Relaxed structures from a DFT study of randomly placed Si vacancies in RuSi (Pm-3m); 11.8 per 100 lattice sites, or 24% of the Si sites

They can include metastable forms, forms that only their symmetry keeps from distorting, and reference structures, such as a clean host or a free molecule. Many lattices were held, and may come from another functional. Learned potentials proposed many of the starting structures, and made any amorphous part.

A periodic cell (106 Ru and 81 Si atoms), relaxed in PBEsol with the lattice free:
187
Lattice="0.0081 -11.4045 5.6717 2.8755 -5.772 -11.4792 14.2723 2.8531 2.8599" pbc="T T T"
Si 4.132 -7.291 -9.898
Ru 5.766 -5.782 -8.687
Ru 2.666 -8.739 -8.573
Ru 5.679 -8.643 -8.603
Ru 11.464 -5.744 -8.564
Ru 2.918 -5.793 -8.466
Ru 17.116 -2.926 -8.53
Ru 8.576 -5.755 -8.444
Si 4.218 -12.859 -7.203
Si 7.248 -10.023 -7.233
Si 10.051 -7.297 -7.247
Si 12.978 -7.217 -7.199
Si 12.846 -4.301 -7.191
Si 4.282 -4.188 -7.167
Si 4.243 -9.966 -7.075
Si 7.034 -7.207 -7.109
Si 7.129 -4.317 -7.146
Si 9.946 -4.301 -7.117
Si 15.705 -4.336 -7.14
Ru 5.371 -5.856 -5.962
Ru 2.899 -14.345 -5.792
Ru 5.75 -14.312 -5.785
Ru 2.726 -11.453 -5.799
Ru 5.717 -11.504 -5.824
Ru 8.591 -11.414 -5.828
Ru 11.428 -11.388 -5.831
Ru 8.628 -8.574 -5.794
Ru 2.898 -8.547 -5.769
Ru 14.174 -5.711 -5.76
Ru 14.3 -2.891 -5.779
Ru 8.559 -2.844 -5.766
Ru 5.764 -8.644 -5.716
Ru 11.495 -8.558 -5.746
Ru 14.534 -8.466 -5.686
Ru 11.272 -5.735 -5.747
Ru 11.446 -2.885 -5.748
Ru 2.872 -3.06 -5.635
Ru 5.833 -3.085 -5.474
Ru 8.132 -5.741 -5.442
Ru 2.539 -5.409 -5.36
Si 4.298 -15.77 -4.39
Si 7.182 -15.753 -4.353
Si 7.305 -12.838 -4.381
Si 12.774 -12.77 -4.39
Si 10.043 -10.057 -4.368
Si 4.259 -7.231 -4.395
Si 4.211 -12.81 -4.336
Si 7.094 -10.027 -4.337
Si 9.951 -7.171 -4.343
Si 12.865 -4.322 -4.329
Si 9.919 -4.228 -4.331
Si 12.851 -1.401 -4.342
Si 12.949 -7.309 -4.247
Si 15.793 -4.285 -4.207
Ru 6.129 -5.774 -3.519
Ru 14.637 -8.95 -3.198
Ru 5.764 -14.32 -2.965
Ru 11.435 -11.427 -2.951
Ru 14.344 -11.399 -2.957
Ru 8.515 -8.564 -2.983
Ru 3.331 -5.416 -2.951
Ru 5.228 -3.602 -3.021
Ru 14.287 -2.873 -2.976
Ru 8.446 -2.809 -2.99
Ru 2.92 -14.286 -2.904
Ru 8.578 -14.302 -2.902
Ru 11.445 -14.328 -2.934
Ru 14.299 -14.259 -2.935
Ru 5.749 -11.476 -2.941
Ru 2.87 -11.416 -2.918
Ru 8.625 -11.428 -2.906
Ru 5.714 -8.578 -2.889
Ru 11.447 -8.618 -2.894
Ru 2.85 -8.456 -2.902
Ru 11.48 -5.752 -2.935
Ru 14.335 -5.824 -2.929
Ru 11.432 -2.89 -2.887
Ru 8.676 -5.721 -2.814
Ru 3.006 -2.775 -2.586
Si 4.283 -10.064 -1.585
Si 7.119 -7.158 -1.577
Si 1.497 -7.074 -1.551
Si 12.959 -4.292 -1.554
Si 7.129 -4.227 -1.586
Si 10.051 -12.804 -1.537
Si 12.903 -12.845 -1.548
Si 12.858 -10.056 -1.538
Si 1.465 -10.013 -1.506
Si 10.019 -7.269 -1.497
Si 12.919 -7.216 -1.539
Si 4.319 -7.1 -1.529
Si 15.831 -7.1 -1.498
Si 1.513 -4.354 -1.542
Si 9.979 -4.199 -1.482
Si 9.967 -1.435 -1.533
Si 7.003 -12.898 -1.439
Si 15.776 -12.811 -1.368
Si 7.28 -10.122 -1.449
Si 1.323 -1.403 -1.363
Si 7.154 -1.376 -1.368
Si 12.919 -1.432 -1.423
Ru 5.581 -2.879 -0.252
Ru 5.733 -5.707 -0.2
Ru 14.538 -2.849 -0.237
Ru 5.667 -11.45 -0.07
Ru 11.428 -11.413 -0.092
Ru 14.288 -11.419 -0.062
Ru 2.908 -8.586 -0.062
Ru 8.572 -8.601 -0.067
Ru 14.301 -8.579 -0.124
Ru 11.397 -5.701 -0.099
Ru 8.566 -2.864 -0.07
Ru 11.461 -2.847 -0.051
Ru 2.809 -11.463 0.014
Ru 5.737 -8.612 -0.046
Ru 11.463 -8.56 -0.005
Ru 2.909 -5.701 -0.017
Ru 8.54 -5.695 -0.023
Ru 14.269 -5.731 -0.049
Ru 2.832 -0.003 -0.017
Ru 11.414 -0.015 -0.034
Ru 8.555 -11.633 0.079
Ru 2.679 -2.823 0.071
Ru 5.772 -0.071 0.129
Ru 14.302 -0.087 0.069
Ru 8.583 -0.017 0.064
Si 4.309 -12.951 1.317
Si 9.985 -10.074 1.307
Si 15.848 -10.085 1.344
Si 7.158 -7.16 1.324
Si 12.887 -7.16 1.321
Si 12.939 -4.173 1.301
Si 7.053 -10.172 1.448
Si 1.429 -10.028 1.414
Si 4.303 -10.039 1.423
Si 12.895 -10.028 1.384
Si 4.34 -7.16 1.399
Si 1.442 -7.077 1.356
Si 9.976 -7.146 1.402
Si 10.027 -4.267 1.406
Si 1.254 -4.215 1.405
Si 4.266 -4.209 1.351
Si 7.093 -4.154 1.389
Si 4.328 -1.459 1.373
Si 9.99 -1.421 1.44
Si 7.124 1.416 1.431
Si 1.5 -13.012 1.475
Si 10.111 1.398 1.481
Ru 5.739 -5.745 2.721
Ru 14.346 -2.858 2.732
Ru 14.013 -0.052 2.708
Ru 5.693 -11.689 2.824
Ru 2.843 -11.398 2.832
Ru 11.44 -11.42 2.795
Ru 14.309 -11.402 2.824
Ru 5.706 -8.61 2.817
Ru 8.554 -8.566 2.785
Ru 11.397 -8.587 2.849
Ru 2.848 -8.532 2.819
Ru 14.256 -8.55 2.777
Ru 0.014 -5.722 2.806
Ru 2.875 -5.674 2.83
Ru 8.614 -5.72 2.808
Ru 11.504 -5.721 2.752
Ru 14.328 -5.7 2.814
Ru 11.45 -2.892 2.832
Ru 5.682 -2.822 2.809
Ru 8.593 -2.848 2.822
Ru 8.57 -11.365 2.856
Ru 11.533 -0.018 2.879
Si 4.477 -10.182 4.291
Si 12.871 -10.052 4.281
Si 1.426 -9.972 4.28
Si 9.909 -9.999 4.313
Si 4.294 -7.113 4.264
Si 7.172 -7.104 4.324
Si 10.005 -7.11 4.288
Si 12.832 -7.113 4.258
Si 9.995 -4.181 4.33
Si 12.866 -4.219 4.275
Ru 11.43 -5.66 5.648
Ru 5.716 -8.57 5.667
Ru 14.281 -8.588 5.657
Ru 8.564 -8.549 5.717
Ru 11.417 -8.52 5.689
Ru 14.298 -5.737 5.658
Si 12.85 -7.115 7.109

A periodic cell (106 Ru and 81 Si atoms), relaxed in PBEsol with the lattice free:
187
Lattice="-2.9021 5.7427 -11.4371 2.8492 -11.418 -5.6716 -14.3108 -2.851 -0.0396" pbc="T T T"
Si -4.36 -7.039 -15.809
Si -7.143 -4.317 -15.781
Si -1.501 -4.284 -15.778
Si -12.934 -7.143 -15.745
Si -10.09 -7.067 -15.704
Si -7.183 -7.046 -15.699
Ru -11.495 -8.583 -14.399
Ru -8.607 -8.532 -14.359
Ru -14.365 -5.737 -14.342
Ru -5.772 -5.705 -14.261
Ru -0.039 -5.703 -14.259
Ru -8.613 -5.62 -14.32
Ru -2.988 -5.601 -14.346
Ru -14.228 -2.846 -14.337
Ru -5.829 -2.833 -14.275
Ru -2.89 -2.844 -14.293
Ru -11.5 -5.663 -14.246
Ru -8.754 -2.751 -14.11
Ru -11.135 -3.267 -13.34
Si -15.738 -1.364 -13.002
Si -4.294 1.555 -12.991
Si -13.002 -10.023 -12.887
Si -10.056 -9.862 -12.874
Si -12.865 -7.075 -12.859
Si -7.257 -7.101 -12.854
Si -7.212 -4.218 -12.857
Si -4.412 -1.479 -12.887
Si -1.412 -1.383 -12.927
Si -7.2 1.438 -12.875
Si -4.251 -7.053 -12.837
Si -1.511 -4.323 -12.835
Si -12.815 -1.64 -12.763
Ru -11.505 -5.358 -11.629
Ru -14.33 0.057 -11.618
Ru -14.273 2.88 -11.618
Ru -2.94 -8.556 -11.457
Ru -11.491 -8.527 -11.471
Ru -14.369 -5.662 -11.492
Ru -14.466 -2.805 -11.486
Ru -8.955 -2.822 -11.522
Ru -8.63 0.028 -11.462
Ru -2.97 0.009 -11.487
Ru -11.462 2.815 -11.548
Ru -2.861 2.864 -11.475
Ru -5.791 -8.558 -11.408
Ru -0.036 -8.56 -11.405
Ru -8.633 -8.492 -11.384
Ru -5.799 -5.74 -11.405
Ru -2.878 -5.692 -11.398
Ru -8.641 -5.65 -11.386
Ru 0.01 -5.635 -11.38
Ru -5.843 -2.853 -11.41
Ru -2.909 -2.802 -11.442
Ru -11.466 -0.12 -11.428
Ru -5.772 0.022 -11.438
Ru -8.651 2.871 -11.434
Ru -5.754 2.863 -11.444
Ru -12.011 -2.907 -10.797
Si -1.496 -7.199 -10.067
Si -10.182 -6.98 -10.095
Si -4.346 -4.272 -10.103
Si -7.271 -1.461 -10.123
Si -15.742 -1.416 -10.074
Si -12.846 1.322 -10.092
Si -15.744 1.443 -10.108
Si -10.028 1.427 -10.059
Si -7.181 -9.955 -9.979
Si -12.902 -9.924 -10.035
Si -4.343 -7.204 -9.96
Si -12.928 -6.949 -10.023
Si -10.105 -4.229 -9.96
Si -7.287 -4.233 -10.018
Si -1.428 -4.206 -9.993
Si -4.365 -1.428 -10.006
Si -1.491 -1.437 -9.998
Si -7.192 1.447 -10.024
Si -4.341 1.434 -10.048
Si -4.332 4.308 -9.975
Si -10.054 -9.941 -9.9
Si -7.22 -7.112 -9.945
Si -10.162 -1.478 -9.881
Ru -13.943 -3.015 -8.883
Ru -8.557 -11.458 -8.594
Ru -11.492 -11.41 -8.629
Ru -5.716 -11.367 -8.605
Ru -2.892 -8.702 -8.61
Ru -11.536 -8.45 -8.626
Ru -2.928 -5.763 -8.562
Ru -5.79 -5.621 -8.579
Ru -8.599 -2.851 -8.56
Ru -2.955 -2.916 -8.594
Ru -14.358 -0.003 -8.646
Ru -11.479 0.036 -8.563
Ru -8.578 0.007 -8.608
Ru -5.733 0.033 -8.56
Ru -2.875 -0.018 -8.613
Ru -2.87 2.808 -8.634
Ru -8.605 2.857 -8.556
Ru -5.781 2.877 -8.612
Ru -8.658 -8.518 -8.518
Ru -5.815 -8.514 -8.488
Ru -0.001 -8.472 -8.529
Ru -8.665 -5.678 -8.491
Ru -11.521 -5.61 -8.526
Ru -0.097 -5.645 -8.544
Ru -5.792 -2.799 -8.505
Ru -0.061 -2.733 -8.535
Ru -11.432 -2.847 -8.25
Si -9.984 -12.827 -7.215
Si 1.438 -10.056 -7.159
Si -12.927 -1.383 -7.219
Si -1.286 1.201 -7.242
Si -10.071 1.399 -7.168
Si -7.243 -9.957 -7.089
Si -1.406 -10.027 -7.052
Si -12.854 -9.938 -7.13
Si -4.275 -7.242 -7.097
Si -12.9 -7.064 -7.129
Si -10.094 -7.067 -7.058
Si -7.225 -7.104 -7.056
Si -1.483 -7.147 -7.146
Si -4.317 -4.28 -7.111
Si -7.234 -1.416 -7.067
Si -4.264 -1.449 -7.064
Si -4.312 1.504 -7.116
Si -10.078 -4.328 -6.952
Si -7.265 -4.287 -6.957
Si -1.379 -4.138 -7.028
Si -7.255 1.378 -7.042
Ru 0.077 -11.505 -5.783
Ru -11.469 -11.432 -5.751
Ru -2.85 -11.425 -5.759
Ru -14.165 -2.936 -5.807
Ru -10.951 -2.301 -5.798
Ru -14.358 -0.005 -5.813
Ru -2.821 0.002 -5.766
Ru -5.8 -11.484 -5.743
Ru -8.609 -11.444 -5.712
Ru -2.867 -8.568 -5.69
Ru 0.001 -8.56 -5.726
Ru -11.434 -8.516 -5.732
Ru -5.726 -5.761 -5.741
Ru -2.892 -5.718 -5.724
Ru 0 -5.701 -5.699
Ru -2.824 -2.831 -5.68
Ru 0.199 -2.691 -5.708
Ru -8.781 -0.105 -5.699
Ru -5.743 -0.009 -5.741
Ru -11.585 0.127 -5.721
Ru -5.752 -8.596 -5.614
Ru -8.639 -8.547 -5.592
Ru -8.724 -5.702 -5.57
Ru -5.71 -2.871 -5.646
Ru -8.626 -2.838 -5.561
Ru -11.822 -4.682 -5.259
Si -9.979 -10.033 -4.266
Si -7.151 -7.166 -4.269
Si -1.463 -7.172 -4.282
Si 1.437 -7.162 -4.258
Si -12.827 -7.127 -4.34
Si -12.896 -1.494 -4.345
Si -1.401 -1.444 -4.295
Si -7.128 -1.339 -4.266
Si -1.478 1.428 -4.335
Si -7.197 -9.924 -4.165
Si -4.176 -4.176 -4.233
Si -4.366 -1.285 -4.2
Si -4.313 -7.171 -4.144
Ru -11.216 -5.721 -3.12
Ru -11.443 -2.975 -3.101
Ru -5.73 -5.564 -2.985
Ru -8.429 -2.982 -3.01
Ru 0.043 -2.89 -2.968
Ru -2.828 -5.675 -2.851
Ru 0.046 -5.739 -2.859
Ru -14.322 -2.848 -2.938
Ru -2.923 0.076 -2.939
Ru -5.822 0.328 -2.912
Ru -8.619 -6.092 -2.803
Ru -5.651 -2.758 -2.777
Ru -2.848 -2.677 -2.766
Si -12.878 -4.352 -1.661
Si -9.923 -1.541 -1.725
Si -9.927 -4.31 -1.597
Si -7.255 -4.494 -1.534
Si -7.104 -1.326 -1.497
Ru -14.224 -2.877 -0.077

A periodic cell (106 Ru and 81 Si atoms), relaxed in PBEsol with the lattice free:
187
Lattice="-0.0075 -5.6981 11.44 -8.5945 8.5622 5.7332 -11.4448 -8.5548 -2.8563" pbc="T T T"
Si -10.024 -7.13 -1.49
Ru -11.331 -5.451 -0.112
Ru -11.447 -8.465 0.004
Ru -14.246 -5.722 -0.024
Ru -8.59 -5.722 0.033
Ru -8.528 -2.829 0.011
Ru -5.697 -2.841 -0.002
Si -15.729 -4.376 1.447
Si -4.188 -4.269 1.44
Si -10.04 -1.5 1.425
Si -1.407 -1.393 1.387
Si -7.156 -1.341 1.415
Si -4.287 -1.32 1.435
Si -12.767 -6.995 1.475
Si -10.028 -7.02 1.477
Si -12.843 -4.378 1.506
Si -7.171 -4.305 1.473
Si -12.862 -1.495 1.459
Ru -8.574 -8.5 2.847
Ru -17.179 -2.922 2.811
Ru -8.567 -2.885 2.841
Ru -5.694 -2.83 2.812
Ru -14.332 -0.028 2.848
Ru -11.413 -0.016 2.818
Ru -5.752 2.824 2.827
Ru -11.421 -8.521 2.851
Ru -14.282 -5.748 2.938
Ru -5.712 -5.728 2.858
Ru -14.305 -2.876 2.86
Ru -11.447 -2.871 2.887
Ru -2.867 -2.795 2.921
Ru -17.166 -0.056 2.914
Ru -8.595 0.008 2.895
Ru -5.729 0.03 2.907
Ru -2.817 0.058 2.856
Ru -8.51 2.953 2.901
Ru -8.822 -5.392 3.043
Ru -11.282 -5.712 3.108
Si -12.857 -9.956 4.335
Si -10.024 -9.977 4.288
Si -7.223 -7.049 4.273
Si -12.886 -4.248 4.321
Si -4.345 -4.247 4.296
Si -18.646 -1.488 4.262
Si -15.81 -1.538 4.282
Si -12.857 -1.355 4.275
Si -9.996 -1.442 4.317
Si -7.134 -1.449 4.272
Si -4.253 -1.34 4.273
Si -1.438 -1.344 4.336
Si -15.689 1.456 4.313
Si -10.053 1.531 4.259
Si -7.19 1.541 4.335
Si -4.28 1.477 4.297
Si -12.834 4.239 4.255
Ru -14.345 -5.704 5.642
Ru -11.417 -5.72 5.613
Ru -8.575 -8.587 5.729
Ru -8.595 -5.721 5.702
Ru -5.665 -5.723 5.73
Ru -17.192 -2.864 5.744
Ru -14.282 -2.813 5.73
Ru -11.433 -2.815 5.729
Ru -8.568 -2.838 5.678
Ru -5.696 -2.8 5.739
Ru -0.046 -2.812 5.73
Ru -17.22 0.005 5.742
Ru -5.768 0.022 5.726
Ru -2.858 0.023 5.738
Ru -11.449 0.079 5.67
Ru -8.606 0.069 5.72
Ru -11.402 2.892 5.732
Ru -5.721 2.892 5.748
Ru -8.659 3.008 5.729
Ru -8.645 5.599 5.705
Ru -11.43 -11.436 5.767
Ru -14.328 -8.623 5.784
Ru -11.426 -8.604 5.755
Ru -2.87 -2.857 5.76
Ru -14.381 -0.008 5.763
Ru -14.331 2.923 5.756
Ru -11.493 5.793 5.759
Si -12.877 -7.1 7.024
Si -10.044 -7.115 7.094
Si -15.782 -4.303 7.085
Si -12.888 -4.339 7.13
Si -7.184 -4.288 7.055
Si -10.03 -4.22 7.074
Si -18.664 -1.454 7.129
Si -12.801 -1.409 7.123
Si -4.311 -1.361 7.147
Si -12.869 1.475 7.078
Si -7.161 1.47 7.143
Si -12.883 -10.023 7.203
Si -4.285 -7.202 7.155
Si -15.714 -7.132 7.152
Si -7.177 -7.123 7.156
Si -4.315 -4.265 7.233
Si -1.352 -4.293 7.159
Si -15.771 -1.424 7.209
Si -7.251 -1.421 7.216
Si -15.807 1.51 7.2
Si -7.168 4.28 7.228
Si -10.114 -10.074 7.289
Si -9.955 1.468 7.257
Ru -8.612 -8.542 8.539
Ru -11.441 -5.714 8.545
Ru -14.332 -2.868 8.544
Ru -8.658 -2.874 8.549
Ru -11.436 -0.01 8.534
Ru -5.675 2.811 8.513
Ru -8.636 -11.432 8.593
Ru -14.337 -8.59 8.606
Ru -11.494 -8.516 8.57
Ru -5.753 -8.539 8.626
Ru -17.178 -5.727 8.559
Ru -14.32 -5.745 8.576
Ru -8.612 -5.692 8.593
Ru -5.77 -5.703 8.564
Ru -2.843 -5.716 8.552
Ru -11.509 -2.875 8.595
Ru -2.853 -2.873 8.606
Ru -17.193 -2.832 8.597
Ru -5.762 -2.825 8.578
Ru -14.298 0.002 8.61
Ru -8.571 -0.004 8.606
Ru -5.686 0.032 8.588
Ru -11.442 2.894 8.587
Ru -8.574 2.905 8.627
Ru -8.639 5.768 8.583
Ru -11.615 -11.365 8.879
Si -7.26 -9.998 9.977
Si -15.831 -7.152 10.01
Si -10.038 -7.2 10.041
Si -12.88 -7.146 10.037
Si -7.16 -7.126 10.029
Si -15.763 -4.278 10.026
Si -10.123 -4.254 10.026
Si -1.352 -4.269 10.038
Si -7.199 -4.172 9.991
Si -15.781 -1.47 10.021
Si -9.986 -1.396 9.965
Si -12.749 1.425 9.971
Si -7.22 1.438 9.962
Si -9.98 4.254 9.987
Si -4.29 -7.004 10.068
Si -4.341 -1.603 10.099
Si -12.885 -1.479 10.067
Ru -11.48 -8.639 11.447
Ru -14.319 -5.721 11.443
Ru -8.647 -5.692 11.416
Ru -5.766 -5.619 11.44
Ru -2.867 -5.56 11.44
Ru -14.317 -2.891 11.426
Ru -8.602 -2.811 11.425
Ru -5.746 -0.057 11.403
Ru -14.338 0.036 11.41
Ru -11.445 0.001 11.439
Ru -8.603 0.008 11.43
Ru -8.49 2.937 11.444
Ru -14.35 -8.564 11.464
Ru -17.206 -5.739 11.464
Ru -11.469 -5.728 11.46
Ru -11.466 -2.864 11.457
Ru -17.211 -2.838 11.472
Ru -11.449 2.898 11.468
Ru -5.655 -3.119 11.575
Ru -2.832 -3.034 11.555
Si -15.746 -7.122 12.839
Si -15.679 -1.458 12.837
Si -7.143 -1.49 12.777
Si -9.957 1.463 12.797
Si -15.852 -4.261 12.899
Si -12.895 -4.222 12.906
Si -9.899 -4.189 12.902
Si -10.154 -1.456 12.933
Si -4.256 -1.506 12.865
Si -7.188 1.428 12.878
Ru -11.489 -2.87 14.331
Ru -14.359 -2.845 14.316
Ru -5.749 -0.055 14.264
Ru -11.476 0.029 14.322
Ru -8.61 -0.035 14.259
Ru -8.597 2.822 14.331
Si -10.036 1.38 15.716
Si -7.203 1.353 15.781
Ru -8.599 2.847 17.156
